Relaxed surfaces of Nb5Cu4Rb11Te20 (P1)

Miller indices refer to the conventional cell with roughly a = 7.6 Å, b = 7.7 Å, c = 29.6 Å, alpha = 91.6°, beta = 88.6°, gamma = 117.5°. A slab's termination, or an adsorbate's site, needn't be the most stable one. Unless it was free, the lattice is the bulk crystal's, which may come from another functional.

A (001) slab (4 Cu, 5 Nb, 11 Rb and 20 Te atoms), relaxed in r2SCAN+rVV10 with the first 28 atoms held:
40
Lattice="7.6724 0 0 3.5057 6.7331 0 0 0 43.7584" pbc="T T F"
Te 4.481 0.88 12.886
Rb 0.684 0.926 13.392
Cu 4.836 3.363 13.575
Te 2.524 4.233 14.412
Te 6.571 3.52 15.5
Rb 4.789 0.123 16.411
Nb 4.264 4.434 16.352
Te 1.036 0.206 17.078
Te 3.445 3.038 18.411
Rb 7.325 3.031 19.1
Cu 3.77 5.525 19.127
Te 9.121 6.366 19.958
Te 5.48 5.639 21.087
Nb 10.833 6.529 21.93
Rb 3.69 2.224 21.952
Te 7.603 2.287 22.705
Te 9.994 5.112 23.968
Cu 6.799 0.853 24.721
Rb 6.179 5.115 24.688
Te 4.46 1.695 25.506
Te 0.807 0.96 26.707
Nb 6.143 1.85 27.503
Rb 2.506 4.265 27.528
Te 6.388 4.34 28.292
Te 5.264 0.423 29.512
Cu 5.565 2.895 30.291
Rb 1.44 0.371 30.354
Te 3.217 3.674 31.098
Rb 5.446 5.696 8.201
Te 3.593 2.319 8.77
Te 7.494 1.292 9.862
Nb 5.266 2.27 10.778
Rb 9.37 4.628 10.93
Te 5.698 4.744 11.578
Te 7.269 3.082 32.222
Rb 8.879 6.38 32.984
Nb 4.91 3.839 33.117
Te 5.073 6.304 33.92
Te 4.297 2.387 35.204
Rb 8.189 2.504 35.599

A (1-10) slab (8 Cu, 10 Nb, 22 Rb and 40 Te atoms), relaxed in r2SCAN+rVV10 with the first 34 atoms held:
80
Lattice="7.9181 0 0 -0.085 29.5773 0 0 0 27.3253" pbc="T T F"
Nb 4.661 3.731 11.078
Te 4.13 28.055 11.168
Te 6.291 22.49 11.391
Te 2.449 24.077 11.372
Te 4.786 18.486 11.53
Te 0.755 16.95 11.598
Rb 7.082 25.974 11.647
Te 7.148 12.944 11.804
Rb 1.573 20.518 11.776
Te 3.11 11.4 11.906
Rb 3.931 14.946 12.016
Te 1.61 7.408 12.183
Te 5.491 5.885 12.331
Rb 6.297 9.413 12.358
Te 3.762 1.988 12.762
Rb 0.711 3.975 12.854
Rb 1.993 28.885 14.471
Rb 4.323 23.433 14.642
Rb 6.663 17.77 14.816
Te 1.089 25.344 14.76
Te 7.432 21.379 14.935
Te 5.083 27.109 14.896
Te 3.489 19.796 14.984
Rb 1.12 12.188 15.111
Te 5.85 14.18 15.246
Te 1.899 15.796 15.154
Rb 3.454 6.491 15.519
Te 4.25 10.177 15.484
Te 0.308 8.602 15.606
Te 6.639 4.624 15.916
Rb 5.886 1.06 15.97
Te 2.6 2.788 16.328
Cu 0.31 23.423 16.332
Nb 7.096 26.24 16.328
Rb 5.88 28.785 8.124
Te 5.011 25.165 8.162
Rb 0.389 23.272 8.272
Te 7.492 19.588 8.435
Te 3.531 21.207 8.41
Rb 2.752 17.576 8.456
Te 1.091 27.011 8.464
Te 5.936 15.611 8.622
Te 1.952 13.962 8.701
Rb 5.135 11.987 8.753
Te 0.38 9.986 8.951
Te 4.339 8.377 9.062
Rb 7.464 6.293 9.173
Te 2.792 4.425 9.374
Rb 1.986 0.87 9.72
Te 6.656 2.577 9.786
Cu 4.347 23.246 9.806
Nb 3.162 26.058 9.792
Nb 5.523 20.44 9.935
Cu 6.732 17.66 10.016
Nb -0.011 14.868 10.183
Cu 1.168 12.069 10.307
Nb 2.359 9.295 10.52
Cu 3.566 6.524 10.707
Cu 2.697 17.857 16.547
Nb 1.505 20.64 16.485
Nb 3.875 15.071 16.732
Cu 5.046 12.27 16.835
Nb 6.238 9.505 17.069
Cu 7.442 6.725 17.242
Nb 0.607 3.913 17.627
Te 0.138 28.223 17.689
Te 2.264 22.687 17.917
Te 6.339 24.293 17.915
Rb 3.118 26.179 17.973
Te 4.644 17.142 18.132
Te 0.753 18.707 18.071
Rb 5.464 20.715 18.077
Te 3.109 13.164 18.342
Rb 7.829 15.148 18.32
Te 6.998 11.601 18.435
Te 5.483 7.638 18.721
Rb 2.27 9.594 18.661
Te 1.433 6.068 18.888
Rb 4.562 4.159 19.19
Te 7.572 2.204 19.291

A (102) slab (8 Cu, 10 Nb, 22 Rb and 40 Te atoms), relaxed in r2SCAN+rVV10 with the first 26 atoms held:
80
Lattice="7.6724 0 0 -1.4842 32.3181 0 0 0 28.085" pbc="T T F"
Te -0.412 24.268 11.926
Te 0.975 2.958 12.223
Rb 4.406 29.883 12.215
Rb 4.851 3.439 12.385
Te -0.061 8.884 12.48
Rb 3.819 9.511 12.765
Te 6.488 14.805 12.828
Rb 2.673 15.465 13.117
Te 5.264 20.702 13.199
Rb 1.44 21.451 13.586
Te 4.17 26.549 13.743
Rb 0.216 27.242 13.976
Rb 2.232 0.02 14.109
Te 6.238 0.555 14.268
Rb 1.284 5.876 14.34
Te 5.202 6.52 14.533
Rb 0.184 11.794 14.656
Te 4.097 12.508 14.902
Rb 6.673 17.72 15.042
Te 2.882 18.448 15.282
Rb 5.371 23.531 15.393
Te 2.485 29.508 15.607
Te 1.527 24.465 15.835
Te 3.185 2.988 15.932
Te 2.11 8.923 16.22
Nb 4.343 31.187 16.247
Te 2.13 3.119 8.125
Rb 5.899 2.331 8.327
Rb 4.833 8.477 8.405
Te 1.075 9.269 8.374
Rb 3.713 14.439 8.713
Te -0.045 15.261 8.728
Rb 2.529 20.399 9.116
Te 6.407 21.191 9.106
Rb 1.237 26.315 9.379
Te 6.741 5.672 9.731
Te 5.112 27.195 9.657
Te -1.34 31.889 9.743
Te 5.63 11.645 10.066
Nb 1.811 1.491 10.183
Cu 1.37 4.517 10.179
Nb 0.774 7.555 10.348
Te 4.462 17.558 10.429
Cu 0.281 10.529 10.496
Nb -0.335 13.529 10.683
Te 4.047 0.309 10.815
Te 3.057 6.391 10.893
Cu 6.804 16.483 10.864
Te 3.212 23.487 10.856
Nb 6.15 19.458 11.055
Te 1.958 12.386 11.234
Cu 5.564 22.411 11.237
Nb 4.912 25.382 11.516
Te 0.786 18.352 11.628
Cu 5.488 1.843 16.412
Te 0.964 14.864 16.52
Nb 4.914 4.847 16.557
Te -1.175 29.736 16.645
Cu 4.426 7.805 16.666
Nb 3.802 10.797 16.894
Te 7.227 3.695 17.013
Cu 3.268 13.752 17.033
Te -0.275 20.847 17.037
Te 6.134 9.68 17.321
Nb 2.616 16.737 17.271
Cu 2.031 19.69 17.423
Te 4.958 15.637 17.698
Nb 1.375 22.735 17.78
Te 3.728 21.579 18.046
Rb 1.369 0.699 18.147
Rb 1.149 27.359 18.124
Te 5.198 0.205 18.426
Te 4.133 6.178 18.68
Rb 0.313 6.842 18.665
Te 2.984 12.099 19.025
Rb 6.852 12.805 19.001
Te 1.757 18.016 19.404
Rb 5.605 18.706 19.411
Te 0.694 24.05 19.978
Rb 4.618 24.034 20.337

A (1-11) slab (8 Cu, 10 Nb, 22 Rb and 40 Te atoms), relaxed in r2SCAN+rVV10 with the first 31 atoms held:
80
Lattice="7.9181 0 0 -3.9658 30.0905 0 0 0 29.8993" pbc="T T F"
Te 1.202 26.676 12.547
Rb -1.888 28.502 12.517
Rb 6.297 8.735 12.644
Te 3.11 10.773 12.633
Nb -2.378 20.016 12.688
Te -0.77 12.303 12.868
Cu 4.347 22.767 13.15
Rb 3.931 14.211 13.509
Te 0.755 16.258 13.535
Te 4.786 17.772 13.802
Nb 3.215 25.518 13.757
Rb 1.92 29.888 14.36
Rb 1.573 19.702 14.482
Te -1.627 21.711 14.534
Te 2.449 23.264 14.859
Te 2.6 1.407 15.084
Te 6.639 3.289 15.079
Rb 3.454 5.197 15.096
Rb -0.836 25.056 15.539
Te 4.13 27.192 15.522
Te 0.308 7.239 15.639
Te 4.25 8.803 15.861
Rb 1.12 10.847 15.933
Te 5.85 12.763 16.497
Nb 0.624 2.25 16.573
Cu -0.472 5.057 16.811
Te 1.899 14.36 16.757
Rb -1.255 16.361 16.855
Nb 6.235 7.801 17.253
Te 3.489 18.302 17.458
Cu 5.048 10.555 17.619
Rb 2.137 1.263 7.896
Te 3.015 4.635 8.502
Te 6.896 2.772 8.657
Rb -0.37 6.427 8.879
Te 4.438 8.467 9.242
Te 0.443 10.05 9.41
Rb 5.163 12.055 9.683
Nb 4.794 3.467 10.04
Te 1.971 13.976 10.07
Te -1.968 15.598 10.335
Cu 3.652 6.281 10.41
Rb 2.763 17.559 10.617
Nb 2.407 9.031 10.807
Te -0.405 19.513 11.036
Te 3.815 1.277 11.106
Cu 1.175 11.779 11.215
Te 3.555 21.082 11.343
Nb -0.003 14.534 11.703
Rb 0.424 23.119 11.682
Te 5.488 5.191 11.892
Rb 0.861 3.305 12.027
Te 1.658 6.82 12.01
Te -2.825 24.981 11.994
Cu -1.183 17.292 12.145
Te -0.427 19.885 17.79
Te 7.57 0.255 17.891
Rb 4.422 21.936 17.953
Nb 3.874 13.313 18.14
Rb 4.553 2.172 18.193
Te 1.453 4.08 18.255
Te 1.221 23.684 18.449
Te 5.486 5.615 18.465
Cu 2.699 16.068 18.56
Rb 2.284 7.577 18.861
Te -2.614 25.419 18.909
Rb 2.196 27.166 18.886
Te -0.923 9.547 19.039
Nb 1.537 18.789 19.141
Te 3.109 11.096 19.296
Cu 0.396 21.527 19.643
Rb -0.083 13.048 19.724
Te 4.65 15.029 19.947
Te 0.754 16.546 20.236
Nb -0.643 24.31 20.208
Rb -2.382 18.571 20.712
Te 2.338 20.434 21
Te -1.456 22.09 21.378
Rb 3.266 23.888 21.736
Te 0.314 26.008 21.91

A (102) slab (8 Cu, 10 Nb, 22 Rb and 40 Te atoms), relaxed in r2SCAN+rVV10 with the first 26 atoms held:
80
Lattice="7.6724 0 0 -1.4842 32.3181 0 0 0 27.9856" pbc="T T F"
Te 1.468 12.913 11.707
Nb 5.559 19.921 11.682
Te 0.249 18.828 12.059
Rb 5.066 24.443 12.348
Te 0.152 29.835 12.356
Rb 4.027 30.317 12.519
Te 0.6 3.443 12.614
Rb 4.48 4.07 12.898
Te 7.149 9.364 12.962
Rb 3.334 10.024 13.25
Te 5.925 15.261 13.332
Rb 2.101 16.011 13.72
Te 4.831 21.109 13.876
Rb 0.877 21.801 14.109
Rb 1.409 26.897 14.243
Te 5.415 27.433 14.401
Rb 1.944 0.436 14.473
Te 5.863 1.08 14.666
Rb 0.845 6.354 14.789
Te 4.758 7.068 15.035
Rb -0.339 12.279 15.175
Te 3.543 13.007 15.415
Rb 6.032 18.091 15.526
Te 3.145 24.068 15.74
Te 2.188 19.025 15.968
Te 2.362 29.866 16.065
Te 1.316 30.099 8.254
Rb 4.092 24.823 8.403
Te 1.731 3.834 8.509
Rb 5.068 29.487 8.517
Rb 5.487 3.109 8.589
Rb 4.369 9.03 8.91
Te 0.612 9.803 8.853
Te -0.577 15.782 9.218
Rb 3.225 14.943 9.286
Rb 1.776 20.351 9.335
Te -0.702 26.516 9.591
Te 5.574 21.739 9.706
Te 7.365 0.269 9.916
Te 6.266 6.204 10.217
Nb 0.941 28.441 10.253
Cu 0.521 31.434 10.343
Nb 1.435 2.143 10.493
Cu 0.922 5.097 10.631
Te 5.141 12.135 10.555
Nb 0.315 8.092 10.823
Te 3.188 27.224 10.861
Te 3.712 0.957 11.046
Cu -0.199 11.043 10.99
Te 3.878 18.004 11.097
Nb 6.829 14.038 11.182
Te 2.605 6.937 11.379
Cu 6.247 16.955 11.378
Te 2.798 3.484 16.272
Nb 5.029 25.729 16.389
Cu 4.671 28.726 16.549
Te 1.618 9.391 16.604
Te -0.47 24.326 16.734
Nb 4.101 31.727 16.689
Cu 5.106 2.383 16.795
Te 0.289 15.277 16.925
Nb 4.475 5.361 17.013
Cu 3.939 8.334 17.169
Te -1.26 30.577 17.152
Nb 3.25 11.296 17.387
Te 6.815 4.256 17.458
Cu 2.638 14.278 17.524
Nb 1.853 17.197 17.846
Te 5.6 10.236 17.887
Te 4.207 16.191 18.356
Rb 0.574 27.559 18.374
Rb 1.79 21.561 18.46
Te 4.411 27.085 18.554
Te 4.807 0.746 18.797
Rb 1.005 1.462 18.807
Te 3.629 6.641 19.128
Rb -0.169 7.465 19.16
Te 2.323 12.555 19.468
Rb 6.216 13.531 19.598
Te 0.736 18.312 19.869

A (011) slab (8 Cu, 10 Nb, 22 Rb and 40 Te atoms), relaxed in r2SCAN+rVV10 with the first 28 atoms held:
80
Lattice="7.5911 0 0 3.3044 30.4622 0 0 0 28.7674" pbc="T T F"
Cu 9.727 26.448 12.09
Te 4.857 7.229 12.229
Te 3.067 21.493 12.204
Nb 10.536 29.36 12.184
Rb 1.215 6.506 12.332
Te 4.503 27.317 12.731
Te 6.128 13.109 12.865
Rb 2.412 12.307 13.045
Te 7.411 19.042 13.436
Rb 3.675 18.199 13.634
Rb 5.164 3.995 13.927
Te 8.787 24.934 13.977
Te 7.119 0.541 14.213
Rb 5.032 24.046 14.186
Rb 6.358 9.771 14.554
Rb 6.505 29.779 14.654
Te 2.607 9.061 14.783
Rb 7.553 15.755 15.141
Te 3.789 14.975 15.391
Rb 8.872 21.656 15.713
Te 7.062 6.326 15.889
Te 5.084 20.836 15.972
Rb 10.263 27.65 16.168
Te 8.144 12.389 16.537
Te 6.48 26.685 16.517
Rb 0.854 2.938 16.744
Nb 1.707 7.455 16.651
Te 4.628 1.893 16.797
Te 6.087 7.363 8.145
Rb 2.237 8.057 8.262
Rb 9.795 28.199 8.406
Te 7.283 13.347 8.747
Rb 3.429 14.124 8.85
Te 8.613 19.165 9.313
Te 2.933 4.69 9.428
Rb 4.785 19.987 9.369
Te 9.989 25.012 9.836
Te 4.079 10.737 9.954
Nb 5.219 5.775 10.064
Rb 6.157 25.815 10.06
Te 0.735 0.115 10.153
Rb 4.293 1.501 10.292
Cu 5.755 8.755 10.318
Nb 6.402 11.739 10.626
Te 5.335 16.656 10.603
Te 6.896 3.888 10.686
Cu 6.994 14.668 10.972
Te 8.053 9.764 11.061
Nb 7.688 17.625 11.232
Te 6.693 22.518 11.16
Cu 8.339 20.531 11.515
Te 8.102 28.47 11.556
Te 1.708 15.629 11.726
Nb 9.043 23.494 11.786
Cu 2.207 10.413 16.982
Te 3.404 5.538 17.058
Te 9.424 18.306 17.091
Nb 2.853 13.409 17.281
Te 4.536 11.431 17.592
Cu 3.456 16.331 17.588
Te 3.164 24.222 17.604
Nb 4.142 19.286 17.867
Cu 4.759 22.229 18.148
Te 4.553 30.06 18.072
Te 5.802 17.285 18.22
Nb 5.493 25.162 18.4
Rb 5.284 8.168 18.55
Cu 6.187 28.125 18.682
Nb 3.569 0.585 18.81
Te 7.126 23.138 18.784
Te 1.357 8.824 18.902
Rb 6.44 13.973 19.399
Te 8.487 29.09 19.431
Te 2.571 14.797 19.489
Rb 7.728 19.845 19.99
Te 3.851 20.705 20.047
Rb 1.44 5.21 20.153
Rb 9.078 25.791 20.506
Te 5.226 26.597 20.555
Te 3.252 2.296 20.731

A (101) slab (8 Cu, 10 Nb, 22 Rb and 40 Te atoms), relaxed in r2SCAN+rVV10 with the first 32 atoms held:
80
Lattice="7.6724 0 0 2.6824 30.2319 0 0 0 29.9747" pbc="T T F"
Te 3.185 5.251 12.42
Te 6.141 12.072 12.441
Nb 4.925 7.19 12.629
Te 9.431 20.628 12.72
Rb 5.607 21.441 12.946
Cu 5.497 4.25 13.095
Te 7.232 6.165 13.345
Te 6.651 29.74 13.283
Nb 5.827 1.282 13.568
Te 2.982 14.779 13.559
Rb 6.84 15.484 13.707
Rb 9.537 23.845 14.291
Te 2.988 30.225 14.308
Te 4.106 8.911 14.424
Te 5.694 24.85 14.534
Rb 7.986 9.583 14.575
Rb 3.167 18.084 15.132
Te 7.048 18.846 15.218
Te 5.142 3.057 15.38
Rb 1.345 3.562 15.441
Rb 4.351 12.204 15.961
Te 8.264 12.953 16.057
Te 3.878 21.451 16.456
Rb 5.066 28.008 16.47
Nb 5.559 23.445 16.74
Rb 5.45 6.346 16.857
Te 1.697 7.015 16.915
Cu 6.226 20.499 17.049
Te 5.121 15.568 17.222
Te 7.922 22.452 17.331
Nb 6.804 17.553 17.488
Rb 6.399 0.565 17.825
Te 9.252 26.474 8.279
Te 2.528 20.207 8.56
Rb 6.412 20.392 8.935
Rb 7.864 13.629 9.546
Te 4.065 14.387 9.458
Te 4.273 23.509 9.998
Te 5.207 8.436 10.336
Nb 9.819 25.009 10.327
Rb 9.249 29.302 10.421
Rb 1.314 7.756 10.489
Cu 2.277 21.933 10.5
Te 8.525 16.955 10.726
Te 7.812 23.379 10.744
Nb 2.526 18.95 10.854
Te 6.22 2.561 11.263
Cu 3.24 16.039 11.289
Rb 6.089 26.491 11.259
Te 2.105 11.128 11.513
Te 4.909 18.042 11.527
Rb 2.183 2.022 11.587
Nb 3.826 13.094 11.719
Cu 4.433 10.127 12.143
Te 2.5 26.628 12.39
Te 2.728 1.199 17.788
Cu 7.424 14.576 17.906
Te 6.312 9.711 18.016
Te 9.134 16.529 18.106
Nb 7.994 11.677 18.349
Rb 8.517 25.997 18.574
Cu 0.938 8.711 18.739
Te 4.694 24.992 18.665
Te 7.399 3.857 18.988
Te 2.658 10.67 18.981
Rb 2.144 19.831 19.072
Nb 1.449 5.799 19.246
Te 5.969 19.211 19.381
Cu 2.028 2.838 19.693
Te 3.213 28.343 19.694
Te 3.764 4.769 19.926
Nb 5.06 30.112 20.041
Rb 3.341 14.039 20.054
Te 7.16 13.362 20.193
Rb 6.154 22.49 20.567
Te 7.242 28.786 20.557
Rb 4.535 8.18 20.894
Te 8.333 7.541 21.047
Rb 5.636 1.955 21.686
Te 1.794 1.59 21.962

A (-111) slab (8 Cu, 10 Nb, 22 Rb and 40 Te atoms), relaxed in r2SCAN+rVV10 with the first 50 atoms held:
80
Lattice="7.9181 0 0 -4.1223 30.4849 0 0 0 32.6375" pbc="T T F"
Cu -1.185 17.191 12.32
Te -1.627 22.211 12.636
Te 0.37 9.466 12.941
Nb -0.008 14.511 13.106
Te 4.346 7.954 13.398
Rb 1.573 20.367 13.434
Te 4.786 18.33 13.628
Rb -0.427 5.873 13.764
Cu 1.167 11.795 13.799
Te 0.755 16.843 14.023
Rb 1.993 29.117 14.277
Te 2.758 4.134 14.551
Nb 2.354 9.142 14.626
Rb 3.931 14.976 14.86
Te -0.77 12.975 15.081
Te -2.835 27.473 15.072
Te 6.637 2.428 15.346
Te 1.089 25.72 15.317
Rb 2.005 0.664 15.366
Cu 3.566 6.467 15.378
Te 3.11 11.488 15.511
Rb 4.323 23.828 15.61
Nb 4.661 3.82 16.343
Te -0.486 21.884 16.336
Rb 6.297 9.644 16.378
Te 1.61 7.648 16.636
Te 3.489 20.347 16.722
Nb -0.823 26.931 16.657
Rb -1.255 18.333 16.992
Te 5.491 6.192 17.107
Cu 0.31 24.179 17.264
Te 0.093 29.191 17.555
Te 1.899 16.477 17.744
Rb 0.711 4.438 18.026
Nb 1.502 21.489 18
Te 5.85 14.918 18.179
Te 3.762 2.477 18.361
Rb 1.12 12.943 18.474
Rb 3.045 27.261 18.468
Cu 2.695 18.783 18.647
Te -1.588 25.349 18.605
Te 2.254 23.803 18.963
Te 4.25 11.059 19.268
Nb 3.873 16.104 19.433
Te 0.308 9.546 19.725
Rb -2.465 21.959 19.761
Te 0.749 19.922 19.955
Rb 3.454 7.465 20.091
Cu 5.048 13.387 20.126
Te 4.636 18.436 20.35
Rb -2.111 27.459 8.121
Te 1.02 25.865 8.814
Te -2.96 24.118 8.962
Rb 0.359 22.28 9.449
Te 3.5 20.328 10.028
Nb 3.092 25.375 10.325
Te -0.447 18.739 10.362
Rb 2.75 16.78 10.828
Cu 4.3 22.616 10.984
Te 3.963 27.685 11.207
Te -1.981 14.891 11.417
Nb -2.406 19.898 11.655
Te 1.954 13.315 11.843
Rb -0.969 25.692 12.181
Rb 5.133 11.386 12.321
Te 2.411 23.807 12.317
Te 6.601 5.82 20.82
Nb 6.239 10.755 20.956
Rb -0.091 16.518 20.983
Te 3.107 14.582 21.409
Rb 5.662 2.436 21.577
Te 2.505 4.142 21.583
Cu -0.504 8.106 21.754
Te -0.912 13.096 21.833
Rb 2.241 11.139 22.514
Nb 0.508 5.4 22.683
Te 5.452 9.317 22.982
Te 1.31 7.742 23.585
Rb 4.518 6.018 24.142
Te -0.496 3.896 24.537
